Relaxed structures from a DFT study of the 180° domain wall on (10-10) in wurtzite Al0.667Mg0.167Hf0.167N

They can include metastable forms and reference structures, such as a clean host or a free molecule. Learned potentials proposed many of the starting structures, and made any amorphous part.

The alloy with the wall at one place (Al72Hf18Mg18N108), relaxed in r2SCAN+rVV10:
216
Lattice="9.9922 0 0.0017 0 9.7321 -0.0115 0.0037 1.5937 25.3098" pbc="T T T"
N 2.814 2.233 0.872
N 7.665 5.553 0.875
Al 4.72 5.655 0.926
Al 4.62 8.744 0.943
N 7.797 8.679 0.859
Al 9.77 8.753 0.945
Al 4.718 2.282 0.95
Al 9.724 2.327 1.004
N 2.758 5.583 0.987
Mg 9.786 5.597 0.986
N 7.746 2.421 1.125
N 2.779 8.885 1.052
Al 2.185 0.669 1.805
N 5.23 0.692 1.847
Al 7.116 4.09 1.843
Al 7.187 7.121 1.805
N 5.31 7.19 1.754
Hf 7.24 0.577 1.871
N 0.198 0.705 1.853
N 5.176 3.965 1.853
N 0.285 3.818 1.965
Hf 2.314 3.904 1.951
N 0.152 7.297 1.973
Mg 2.173 7.251 1.991
N 2.746 0.802 3.618
N 7.756 4.138 3.643
Al 4.639 0.708 3.671
Al 9.74 0.653 3.734
Al 9.66 4.025 3.731
Mg 4.761 7.154 3.736
N 7.677 7.201 3.711
Al 9.629 7.209 3.724
N 7.834 0.518 3.8
Al 4.715 4.016 3.774
N 2.841 4.053 3.911
N 2.731 7.082 3.944
N 5.302 2.333 4.495
Hf 7.381 2.347 4.614
N 5.209 8.96 4.602
Mg 2.047 2.375 4.712
N 9.922 2.351 4.659
N 0.236 5.561 4.672
Al 7.167 5.658 4.662
Al 7.068 8.732 4.708
N 0.214 8.818 4.668
Hf 2.308 8.826 4.733
N 5.326 5.425 4.83
Al 2.167 5.575 4.786
Hf 4.601 2.386 6.516
N 7.815 5.704 6.472
Al 9.716 5.657 6.506
N 7.711 8.708 6.472
Al 9.604 8.763 6.486
N 7.77 2.388 6.59
Al 9.71 2.35 6.557
N 2.696 5.556 6.638
Al 4.612 5.629 6.575
Mg 4.748 8.813 6.607
N 2.547 2.359 6.726
N 2.668 8.839 6.742
N 0.279 7.216 7.335
N 0.161 0.691 7.353
Al 2.119 0.696 7.548
N 5.174 0.844 7.471
N 0.136 3.996 7.533
Hf 7.248 4.068 7.528
Al 2.144 7.203 7.53
Al 7.123 7.242 7.455
Mg 7.173 0.636 7.558
Al 2.084 4.009 7.563
N 5.191 4.074 7.613
N 5.253 7.054 7.564
Al 4.619 7.215 9.35
Mg 9.742 7.188 9.313
N 7.674 7.276 9.275
N 2.414 0.737 9.411
Mg 4.583 0.691 9.371
Hf 9.784 0.703 9.414
N 2.664 4.004 9.393
Al 4.568 4.03 9.423
N 2.674 7.17 9.376
N 7.817 3.932 9.486
Al 9.737 4.015 9.452
N 7.73 0.73 9.594
N 5.27 2.496 10.248
N 5.244 8.713 10.222
Al 7.139 2.347 10.318
Al 2.128 2.391 10.294
Al 2.16 8.78 10.339
Al 7.075 8.8 10.272
N 0.227 2.462 10.383
N 0.207 5.524 10.41
Al 2.114 5.612 10.35
N 5.144 5.589 10.381
Hf 7.209 5.676 10.401
N 0.261 8.792 10.437
N 2.685 2.436 12.074
N 7.681 2.519 12.135
N 7.738 8.618 12.107
N 2.636 8.733 12.098
Hf 4.701 2.363 12.191
Al 9.635 2.429 12.2
N 2.696 5.59 12.21
Al 9.68 8.735 12.198
Mg 4.653 8.751 12.164
Al 4.586 5.638 12.264
Al 9.719 5.575 12.252
N 7.802 5.611 12.374
Al 2.106 3.95 13.018
N 0.232 3.96 13.008
Al 2.14 7.255 13.01
Mg 2.134 10.415 13.049
Al 7.176 4.026 13.129
N 5.246 4.079 13.143
N 0.212 7.188 13.119
Hf 7.457 10.404 13.128
N 9.83 10.46 13.145
N 5.269 7.09 13.177
Al 7.138 7.183 13.151
N 5.31 10.448 13.188
N 2.443 3.78 14.879
N 2.288 7.363 14.916
Mg 0.288 3.777 15.018
Al 5.297 3.893 15.029
N 7.245 3.934 14.98
Al 0.361 7.303 15.002
Al 5.299 7.254 15.012
N 7.265 7.279 15.08
N 7.227 10.313 15.114
Al 0.335 10.444 15.105
N 2.236 10.435 15.069
Al 5.339 10.397 15.077
Hf 2.632 5.547 15.813
N 4.79 5.583 15.812
Al 2.818 2.236 15.933
Hf 7.953 5.547 15.937
N 0.018 5.654 15.883
N 9.753 8.813 15.943
Al 2.819 8.898 15.914
N 4.789 2.28 15.957
N 4.742 8.808 15.957
Al 7.883 8.853 15.973
N 9.824 2.178 16.08
Mg 7.83 2.256 16.055
N 2.249 8.897 17.694
Al 0.362 2.227 17.84
Al 5.354 2.175 17.808
N 2.282 2.262 17.802
N 2.639 5.44 17.837
Hf 5.05 5.526 17.842
Al 0.376 8.853 17.793
Al 5.31 8.89 17.79
N 7.226 8.952 17.753
N 7.243 5.38 17.907
Mg 0.441 5.519 17.949
N 7.201 2.269 17.993
N 4.706 3.699 18.698
Al 2.785 3.786 18.742
N 9.746 7.297 18.7
Al 2.813 10.379 18.712
Al 7.92 3.753 18.796
N 9.79 3.769 18.847
Mg 2.793 7.296 18.811
N 5.004 7.315 18.794
Hf 7.749 7.252 18.756
N 4.746 10.389 18.768
N 9.75 10.39 18.771
Al 7.864 10.455 18.784
N 2.359 3.947 20.546
N 2.234 10.237 20.478
N 7.287 3.749 20.637
Al 0.439 3.805 20.633
Al 0.366 10.345 20.597
Al 5.345 10.326 20.63
N 7.262 10.361 20.605
Hf 5.2 3.758 20.666
Mg 0.424 7.22 20.689
Al 5.22 7.26 20.689
N 7.202 7.298 20.724
N 2.456 7.145 20.777
Al 7.925 2.143 21.532
Al 2.844 5.513 21.489
Hf 7.83 5.529 21.547
N 4.824 5.582 21.453
Al 2.86 8.801 21.507
Mg 2.725 2.156 21.579
N 9.825 2.237 21.568
N 9.83 5.352 21.599
N 4.795 8.815 21.613
Al 7.856 8.86 21.608
N 9.689 8.908 21.596
N 4.826 2.081 21.671
N 2.194 8.863 23.249
N 7.309 2.123 23.35
Al 0.335 8.839 23.335
Al 0.39 5.43 23.413
N 2.336 5.353 23.358
N 7.304 8.734 23.424
Al 5.355 2.105 23.469
Al 0.38 2.259 23.45
N 2.191 2.388 23.48
Mg 5.238 5.594 23.463
N 7.324 5.655 23.48
Al 5.377 8.809 23.47
N 9.928 7.127 24.182
Al 2.939 3.794 24.275
Hf 2.66 7.201 24.263
Al 7.964 7.216 24.342
Al 7.884 10.29 24.288
N 9.799 10.384 24.336
N 4.998 3.755 24.387
Hf 7.615 3.88 24.376
N 9.718 3.891 24.388
N 4.709 7.294 24.351
N 4.927 10.343 24.403
Mg 2.774 10.446 24.351

The alloy with the wall at one place (Al72Hf18Mg18N108), relaxed in r2SCAN+rVV10:
216
Lattice="9.9922 0 -0.002 0 9.7321 -0.0093 -0.0056 1.5993 25.3239" pbc="T T T"
N 7.664 8.77 0.804
N 2.694 2.484 0.93
Al 4.621 2.454 0.949
N 7.745 2.504 0.935
N 2.62 8.726 0.929
Mg 9.787 8.706 0.941
Al 9.696 2.451 0.954
N 7.819 5.489 0.987
Al 4.643 5.613 1.028
Al 9.716 5.589 0.996
Al 4.585 8.764 1.005
N 2.771 5.594 1.06
N 5.115 0.746 1.791
Hf 7.262 0.687 1.763
N 0.087 0.828 1.812
Hf 2.104 0.756 1.853
N 0.275 3.996 1.854
N 5.235 3.974 1.921
Al 7.126 4.039 1.863
Al 2.172 4.055 1.899
N 5.097 7.225 1.931
Mg 7.172 7.164 1.935
N 0.279 7.05 2.009
Al 2.155 7.109 1.955
N 7.742 4.17 3.631
N 2.74 4.033 3.682
Al 9.686 4.068 3.683
Al 4.603 7.094 3.737
N 7.453 0.545 3.819
N 2.696 0.587 3.81
Mg 9.685 0.592 3.811
Hf 4.764 0.719 3.834
Al 4.615 4.021 3.768
Al 9.67 7.109 3.81
N 2.721 7.174 3.799
N 7.79 7.146 3.879
N 9.807 2.447 4.6
Mg 2.017 2.404 4.723
Hf 7.552 2.442 4.686
N 0.258 5.538 4.724
Al 2.167 5.538 4.687
N 5.241 5.573 4.693
Al 7.144 5.621 4.696
N 5.269 8.63 4.684
Al 7.191 8.629 4.715
Al 2.089 8.708 4.718
N 5.234 2.479 4.77
N 0.229 8.638 4.78
N 2.8 5.434 6.441
Al 4.649 5.47 6.548
N 7.717 5.485 6.523
N 2.684 8.868 6.49
Al 4.556 2.401 6.617
Al 9.658 5.536 6.561
N 7.667 8.636 6.551
Hf 4.675 8.71 6.64
Al 9.668 8.652 6.573
N 2.637 2.285 6.705
Mg 9.836 2.4 6.656
N 7.729 2.47 6.678
N 5.275 0.782 7.401
N 0.097 0.511 7.515
Al 2.05 0.635 7.457
Hf 7.327 0.714 7.489
N 5.244 3.929 7.499
Al 2.16 3.996 7.467
Al 7.125 4 7.531
Al 7.215 7.015 7.485
N 0.063 7.115 7.522
Mg 2.124 7.08 7.494
N 0.292 4.123 7.588
N 5.293 6.992 7.585
N 2.848 3.981 9.207
N 7.711 3.934 9.335
Al 4.693 3.958 9.344
Al 9.637 4.014 9.338
N 7.739 7.019 9.319
N 2.569 10.256 9.275
Mg 4.662 0.658 9.425
Al 9.743 0.683 9.354
Al 9.669 7.038 9.353
Al 4.632 7.11 9.433
N 2.812 7.283 9.374
N 7.789 0.816 9.468
N 0.177 2.343 10.086
Hf 2.216 2.333 10.169
Al 7.136 5.463 10.231
Al 2.091 8.702 10.206
N 5.248 2.408 10.311
Al 7.162 2.413 10.298
N 5.223 5.53 10.251
Mg 2.245 5.594 10.275
N 0.02 8.747 10.32
N 5.342 8.662 10.347
Hf 7.381 8.754 10.338
N 0.092 5.531 10.358
N 7.198 5.395 12.115
N 2.21 8.699 12.116
Mg 0.113 2.349 12.191
N 2.23 2.286 12.168
N 7.371 2.299 12.2
Al 5.364 2.368 12.195
Al 5.217 5.44 12.152
Al 0.407 5.51 12.227
Al 0.297 8.755 12.242
Al 5.291 8.784 12.239
N 2.249 5.621 12.289
N 7.243 8.877 12.399
N 4.842 3.886 13.029
Al 7.836 3.905 13.145
Hf 7.75 7.032 13.125
Al 2.828 7.131 13.051
N 4.811 7.15 13.067
N 9.762 7.169 13.143
Hf 2.728 10.41 13.142
N 4.818 10.435 13.092
Mg 2.82 3.937 13.171
N 9.708 4.065 13.207
N 9.761 10.278 13.228
Al 7.889 10.505 13.158
N 2.201 7.244 14.846
Al 5.241 7.106 14.936
Al 0.279 3.911 14.995
Mg 5.316 3.911 14.986
N 7.399 3.949 14.981
Al 0.353 7.193 14.977
Al 0.308 10.469 15.046
Al 5.32 10.503 14.966
N 7.238 10.589 14.952
N 2.162 3.802 15.148
N 7.202 7.002 15.069
N 2.165 10.553 15.093
N 4.959 8.8 15.722
N 4.654 5.646 15.846
Al 7.826 2.42 15.912
N 9.862 5.597 15.923
Mg 2.782 8.841 15.902
Hf 7.704 8.812 15.896
N 4.696 2.165 16.035
Al 2.813 2.3 16.038
N 9.712 2.292 15.968
Al 7.898 5.443 15.977
Hf 2.679 5.572 15.964
N 9.797 8.818 15.986
N 7.194 2.409 17.745
N 7.355 5.476 17.708
Al 0.365 2.389 17.778
Al 5.251 2.386 17.817
Al 0.271 5.545 17.817
Mg 5.32 5.509 17.785
Al 0.487 8.812 17.823
Hf 5.017 8.845 17.803
N 7.13 8.86 17.822
N 2.243 2.339 17.877
N 2.2 5.554 18.01
N 2.416 8.852 17.97
N 9.71 3.923 18.617
N 9.866 7.23 18.619
Al 7.832 4.014 18.666
N 4.705 3.838 18.797
Al 2.84 3.921 18.845
Mg 7.764 7.114 18.75
N 4.672 7.177 18.752
N 9.864 10.438 18.769
Al 2.78 10.54 18.845
Hf 7.804 10.497 18.759
Al 2.811 7.148 18.876
N 4.73 10.6 18.88
N 7.211 4.056 20.508
Mg 0.35 3.915 20.59
Al 5.224 4.002 20.589
Hf 0.169 7.193 20.645
N 2.383 3.902 20.663
N 2.255 7.203 20.71
Mg 5.36 7.163 20.655
N 7.153 10.396 20.69
Al 0.392 10.514 20.693
N 2.275 10.512 20.678
Al 5.213 10.5 20.686
N 7.504 7.236 20.787
N 4.709 5.488 21.517
Al 2.8 8.859 21.532
N 4.666 8.932 21.487
N 9.689 2.252 21.633
Al 2.881 2.381 21.615
Hf 7.676 2.414 21.648
Al 2.868 5.506 21.581
Al 7.812 5.565 21.556
Al 7.847 8.854 21.585
N 9.756 8.98 21.608
N 4.866 2.349 21.675
N 9.696 5.518 21.667
N 7.241 9.018 23.349
N 2.251 2.351 23.449
N 2.217 5.447 23.363
N 7.346 5.4 23.366
Al 0.337 5.505 23.437
Mg 5.243 5.493 23.43
Al 0.394 8.893 23.43
N 2.322 8.935 23.36
Al 0.355 2.336 23.454
Hf 5.158 8.895 23.461
Al 5.274 2.39 23.582
N 7.193 2.358 23.655
N 9.805 10.457 24.224
Al 2.814 3.969 24.307
Hf 7.598 7.164 24.339
N 9.882 7.234 24.333
Al 2.718 10.481 24.335
Al 7.929 10.474 24.327
N 9.774 3.925 24.366
Al 7.864 3.964 24.377
Mg 2.433 7.165 24.405
N 4.692 3.872 24.454
N 4.65 10.575 24.467
N 5.247 7.224 24.565

The alloy with the wall at one place (Al72Hf18Mg18N108), relaxed in r2SCAN+rVV10:
216
Lattice="9.9922 0 0 0 9.7321 0 -0.0106 1.575 25.3254" pbc="T T T"
N 7.662 8.77 0.804
N 2.691 2.483 0.93
N 7.743 2.504 0.935
N 2.618 8.726 0.932
Mg 9.785 8.707 0.943
Al 4.618 2.454 0.95
Al 9.693 2.451 0.958
N 7.814 5.488 0.985
Al 4.639 5.612 1.029
Al 9.713 5.589 0.999
Al 4.582 8.763 1.008
N 2.766 5.593 1.062
N 5.11 0.747 1.793
Hf 7.258 0.687 1.763
N 0.086 0.826 1.813
Hf 2.102 0.756 1.857
N 0.269 3.996 1.855
N 5.231 3.974 1.92
Al 7.122 4.039 1.861
Al 2.165 4.053 1.899
N 5.092 7.222 1.93
Mg 7.167 7.163 1.931
N 0.276 7.052 2.009
Al 2.151 7.109 1.956
N 7.737 4.169 3.631
N 2.732 4.029 3.682
Al 9.681 4.067 3.689
Al 4.597 7.092 3.736
N 7.452 0.545 3.817
N 2.694 0.589 3.817
Mg 9.68 0.589 3.815
Hf 4.763 0.726 3.836
Al 4.609 4.022 3.767
Al 9.666 7.109 3.811
N 2.715 7.173 3.804
N 7.786 7.145 3.874
N 9.807 2.442 4.599
Mg 2.015 2.403 4.728
Hf 7.537 2.443 4.685
N 0.248 5.543 4.724
Al 2.155 5.533 4.683
N 5.229 5.571 4.693
Al 7.13 5.622 4.688
N 5.265 8.631 4.667
Al 7.185 8.628 4.706
Al 2.09 8.711 4.72
N 5.235 2.489 4.769
N 0.23 8.636 4.791
N 2.791 5.416 6.44
N 7.694 5.487 6.515
N 7.655 8.625 6.539
N 2.699 8.873 6.499
Al 4.576 2.399 6.629
Al 4.636 5.458 6.556
Al 9.622 5.542 6.564
Al 9.651 8.635 6.583
Hf 4.702 8.724 6.63
N 2.66 2.281 6.718
Mg 9.804 2.393 6.652
N 7.725 2.483 6.675
Al 2.05 0.637 7.432
N 5.32 0.786 7.355
Al 2.121 3.982 7.432
Mg 2.13 7.077 7.437
N 0.051 0.508 7.528
Hf 7.42 0.71 7.497
N 5.222 3.93 7.518
Al 7.14 4.004 7.518
N 0.238 4.11 7.519
N 5.264 6.987 7.547
Al 7.248 7.019 7.475
N 9.979 7.107 7.548
N 2.226 3.982 9.298
N 2.257 10.263 9.329
Al 0.304 0.632 9.413
Mg 5.207 0.698 9.434
N 7.291 3.92 9.404
Al 0.325 3.996 9.369
Al 5.343 3.959 9.443
N 7.267 7.037 9.381
Al 0.365 7.117 9.417
N 2.201 7.248 9.417
N 7.337 0.788 9.503
Al 5.298 7.04 9.455
N 9.804 2.309 10.138
Hf 2.756 2.334 10.246
Al 7.927 2.394 10.309
N 4.865 5.507 10.328
Al 7.861 5.458 10.289
Mg 2.811 5.6 10.344
Al 2.846 8.685 10.259
N 4.798 2.415 10.368
N 9.746 5.544 10.373
N 4.809 8.647 10.366
Hf 7.732 8.764 10.356
N 9.765 8.777 10.396
Al 5.282 5.436 12.136
N 7.236 5.416 12.093
N 2.277 8.716 12.125
Mg 0.189 2.35 12.193
N 2.215 2.3 12.17
N 7.388 2.305 12.163
Al 5.421 2.372 12.162
Al 0.399 5.517 12.215
Al 0.368 8.761 12.225
Al 5.244 8.779 12.207
N 2.219 5.632 12.277
N 7.175 8.892 12.332
N 4.894 3.885 13.027
Al 7.841 3.909 13.149
Al 2.842 7.121 13.068
N 4.835 7.136 13.083
Hf 7.732 7.068 13.118
N 9.755 7.188 13.132
N 4.829 10.451 13.091
Al 7.89 10.501 13.138
Mg 2.848 3.956 13.169
N 9.714 4.066 13.203
N 9.77 10.266 13.227
Hf 2.748 10.436 13.167
Al 5.249 7.105 14.943
N 2.201 7.239 14.851
N 7.25 10.584 14.939
Al 0.287 3.911 14.987
Mg 5.327 3.91 14.989
N 7.409 3.948 14.984
Al 0.351 7.192 14.969
Al 0.308 10.465 15.045
Al 5.331 10.503 14.96
N 2.174 3.801 15.142
N 7.212 7.007 15.069
N 2.165 10.551 15.108
N 4.965 8.802 15.725
Al 7.835 2.418 15.909
N 4.658 5.645 15.853
N 9.869 5.596 15.922
Mg 2.787 8.837 15.906
Hf 7.71 8.814 15.903
N 4.704 2.164 16.035
Al 2.82 2.301 16.043
N 9.719 2.292 15.968
Al 7.908 5.444 15.975
Hf 2.683 5.569 15.971
N 9.801 8.815 15.991
N 7.199 2.407 17.742
N 7.361 5.477 17.706
Al 0.369 2.389 17.776
Al 5.256 2.385 17.818
Al 0.273 5.545 17.817
Mg 5.325 5.508 17.789
Al 0.491 8.811 17.824
Hf 5.02 8.846 17.806
N 7.133 8.862 17.827
N 2.247 2.34 17.879
N 2.202 5.553 18.014
N 2.42 8.851 17.973
N 9.713 3.922 18.619
N 9.869 7.229 18.622
Al 7.836 4.013 18.664
N 4.709 3.837 18.798
Al 2.844 3.921 18.848
Mg 7.766 7.113 18.752
N 4.676 7.177 18.754
N 9.868 10.438 18.771
Al 2.783 10.54 18.847
Hf 7.809 10.498 18.763
Al 2.814 7.148 18.879
N 4.732 10.601 18.882
N 7.213 4.056 20.507
Mg 0.351 3.914 20.59
Al 5.226 4.001 20.59
Hf 0.171 7.192 20.646
N 2.384 3.901 20.665
N 2.256 7.203 20.712
Mg 5.361 7.163 20.658
N 7.154 10.397 20.692
Al 0.394 10.514 20.695
N 2.277 10.512 20.679
Al 5.215 10.5 20.688
N 7.505 7.236 20.789
N 4.71 5.487 21.517
Al 2.801 8.859 21.534
N 4.667 8.933 21.488
N 9.69 2.252 21.635
Al 2.881 2.38 21.617
Hf 7.677 2.414 21.65
Al 2.869 5.505 21.582
Al 7.813 5.564 21.557
Al 7.849 8.854 21.587
N 9.758 8.98 21.611
N 4.867 2.349 21.676
N 9.697 5.517 21.671
N 7.242 9.017 23.35
N 2.25 2.35 23.449
N 2.218 5.447 23.364
N 7.344 5.399 23.366
Al 0.338 5.506 23.44
Mg 5.242 5.492 23.431
Al 0.395 8.891 23.433
N 2.321 8.934 23.362
Al 0.355 2.336 23.456
Hf 5.159 8.897 23.462
Al 5.273 2.39 23.584
N 7.193 2.358 23.656
N 9.805 10.456 24.226
Al 2.812 3.968 24.308
Hf 7.603 7.163 24.337
N 9.874 7.233 24.335
Al 2.716 10.48 24.337
Al 7.929 10.474 24.328
N 9.773 3.926 24.369
Al 7.864 3.963 24.378
Mg 2.457 7.163 24.402
N 4.691 3.872 24.455
N 4.648 10.575 24.469
N 5.232 7.223 24.563

The alloy with the wall at one place (Al72Hf18Mg18N108), relaxed in r2SCAN+rVV10:
216
Lattice="9.9922 0 0 0 9.7321 0 -0.0106 1.575 25.3254" pbc="T T T"
N 7.674 8.77 0.809
N 2.705 2.486 0.935
N 7.755 2.506 0.94
N 2.631 8.727 0.935
Mg 9.797 8.707 0.947
Al 4.632 2.456 0.955
Al 9.706 2.453 0.96
N 7.829 5.491 0.991
Al 4.654 5.615 1.034
Al 9.726 5.591 1.003
Al 4.595 8.765 1.01
N 2.782 5.596 1.066
N 5.125 0.748 1.797
Hf 7.272 0.688 1.767
N 0.098 0.829 1.815
Hf 2.114 0.758 1.858
N 0.284 3.998 1.858
N 5.246 3.976 1.926
Al 7.136 4.042 1.867
Al 2.182 4.057 1.903
N 5.108 7.227 1.936
Mg 7.183 7.165 1.941
N 0.289 7.052 2.015
Al 2.165 7.111 1.96
N 7.753 4.175 3.636
N 2.75 4.036 3.686
Al 9.697 4.071 3.689
Al 4.613 7.096 3.741
N 7.462 0.545 3.823
N 2.708 0.59 3.814
Mg 9.694 0.593 3.815
Hf 4.776 0.721 3.84
Al 4.625 4.024 3.771
Al 9.681 7.111 3.819
N 2.731 7.178 3.804
N 7.802 7.149 3.885
N 9.818 2.448 4.6
Mg 2.029 2.406 4.725
Hf 7.559 2.445 4.686
N 0.268 5.539 4.731
Al 2.177 5.54 4.691
N 5.252 5.576 4.696
Al 7.157 5.624 4.703
N 5.279 8.63 4.689
Al 7.202 8.63 4.721
Al 2.101 8.713 4.723
N 5.245 2.483 4.772
N 0.241 8.642 4.786
N 2.81 5.436 6.444
Al 4.661 5.474 6.547
N 7.729 5.488 6.531
N 2.695 8.876 6.496
Al 4.569 2.405 6.618
Al 9.668 5.535 6.572
N 7.679 8.636 6.555
Hf 4.688 8.708 6.644
Al 9.678 8.657 6.581
N 2.65 2.289 6.705
Mg 9.845 2.4 6.652
N 7.74 2.479 6.676
N 5.294 0.782 7.391
N 0.1 0.52 7.529
Al 2.056 0.643 7.465
Hf 7.352 0.719 7.49
N 5.254 3.938 7.499
Al 2.171 3.998 7.47
Al 7.137 4.003 7.54
Al 7.239 7.017 7.499
N 0.069 7.118 7.525
Mg 2.128 7.082 7.492
N 0.302 4.112 7.592
N 5.311 6.989 7.595
N 2.854 3.988 9.213
N 7.712 3.928 9.343
Al 4.709 3.98 9.341
Al 9.646 3.995 9.34
N 7.761 7.038 9.341
N 2.576 10.28 9.289
Mg 4.653 0.674 9.392
Al 9.769 0.681 9.382
Al 4.632 7.083 9.425
Al 9.698 7.065 9.362
N 2.812 7.271 9.364
N 7.791 0.811 9.471
N 0.205 2.341 10.156
Hf 2.238 2.353 10.192
Al 2.138 8.704 10.231
N 5.222 2.414 10.284
Al 7.113 2.414 10.331
N 0.142 5.527 10.328
N 5.263 5.536 10.31
Al 7.154 5.461 10.267
Mg 2.213 5.599 10.311
N 0.135 8.757 10.337
Hf 7.288 8.765 10.327
N 5.288 8.667 10.365
N 2.857 2.334 12.126
N 7.575 2.295 12.144
Al 4.755 2.4 12.109
N 7.762 5.378 12.059
Al 9.702 5.426 12.139
N 2.74 8.666 12.087
Mg 9.64 2.33 12.206
Al 4.653 5.521 12.16
N 2.825 5.663 12.245
Al 4.656 8.698 12.153
Al 9.73 8.836 12.215
N 7.798 8.948 12.31
N 5.261 3.948 12.978
Al 2.106 7.119 13.002
N 5.337 7.163 13.043
Al 7.156 3.872 13.073
Mg 2.248 3.989 13.144
Hf 7.426 7.067 13.091
N -0.003 7.155 13.068
Hf 2.371 10.411 13.145
N 5.083 10.398 13.053
Al 7.057 10.534 13.051
N 0.172 4.009 13.182
N 0.309 10.311 13.178
N 2.129 7.236 14.862
N 7.192 10.595 14.937
Al 0.282 3.905 15.01
Mg 5.253 3.921 15.021
N 7.402 3.958 14.952
Al 5.285 7.126 14.952
Al 0.277 7.176 14.993
Al 5.242 10.491 14.995
N 7.294 7.034 15.109
Al 0.367 10.477 15.083
N 2.201 3.807 15.211
N 2.253 10.554 15.169
N 4.934 8.788 15.736
N 4.672 5.679 15.846
Al 7.825 2.42 15.869
N 9.85 5.576 15.937
Mg 2.792 8.803 15.908
Hf 7.722 8.859 15.896
N 9.717 2.283 15.972
Al 7.906 5.433 15.973
Hf 2.691 5.591 15.967
N 9.804 8.843 15.981
N 4.713 2.183 16.06
Al 2.844 2.312 16.088
N 7.213 2.405 17.733
N 7.358 5.467 17.707
Al 0.37 2.388 17.789
Al 5.276 2.389 17.834
Al 0.279 5.54 17.821
Mg 5.33 5.512 17.794
Al 0.498 8.814 17.829
Hf 5.027 8.842 17.817
N 7.137 8.868 17.826
N 2.246 2.339 17.907
N 2.211 5.556 18.014
N 2.423 8.846 17.981
N 9.719 3.922 18.628
N 9.873 7.23 18.616
Al 7.841 4.01 18.664
Mg 7.77 7.112 18.74
N 4.715 3.841 18.804
N 4.681 7.177 18.764
N 9.873 10.436 18.777
Hf 7.813 10.5 18.765
Al 2.849 3.923 18.855
Al 2.818 7.147 18.887
Al 2.789 10.537 18.856
N 4.739 10.601 18.889
N 7.22 4.054 20.511
Mg 0.36 3.914 20.597
Al 5.234 4.003 20.597
Hf 0.173 7.193 20.644
N 2.393 3.905 20.674
N 2.26 7.203 20.719
Mg 5.373 7.163 20.663
N 7.161 10.398 20.698
Al 0.402 10.513 20.7
N 2.284 10.51 20.688
Al 5.222 10.5 20.695
N 7.517 7.236 20.786
N 4.719 5.489 21.524
Al 2.808 8.857 21.54
N 4.675 8.932 21.494
N 9.699 2.252 21.64
Al 2.89 2.381 21.622
Al 2.877 5.508 21.589
Al 7.821 5.564 21.558
Al 7.856 8.854 21.589
N 9.765 8.979 21.615
N 4.875 2.349 21.681
Hf 7.686 2.414 21.654
N 9.706 5.519 21.674
N 2.228 5.448 23.37
N 7.355 5.4 23.37
Al 0.347 5.507 23.442
Mg 5.254 5.493 23.437
Al 0.404 8.892 23.435
N 2.331 8.934 23.368
N 7.252 9.017 23.353
Al 0.365 2.336 23.46
N 2.26 2.352 23.456
Hf 5.169 8.896 23.467
Al 5.283 2.391 23.588
N 7.203 2.359 23.662
N 9.815 10.456 24.23
Al 2.824 3.97 24.313
Hf 7.611 7.164 24.343
N 9.888 7.235 24.34
Al 2.727 10.481 24.341
Al 7.939 10.474 24.332
N 9.784 3.927 24.372
Al 7.874 3.965 24.382
Mg 2.456 7.165 24.409
N 4.703 3.873 24.46
N 4.66 10.576 24.472
N 5.252 7.225 24.57
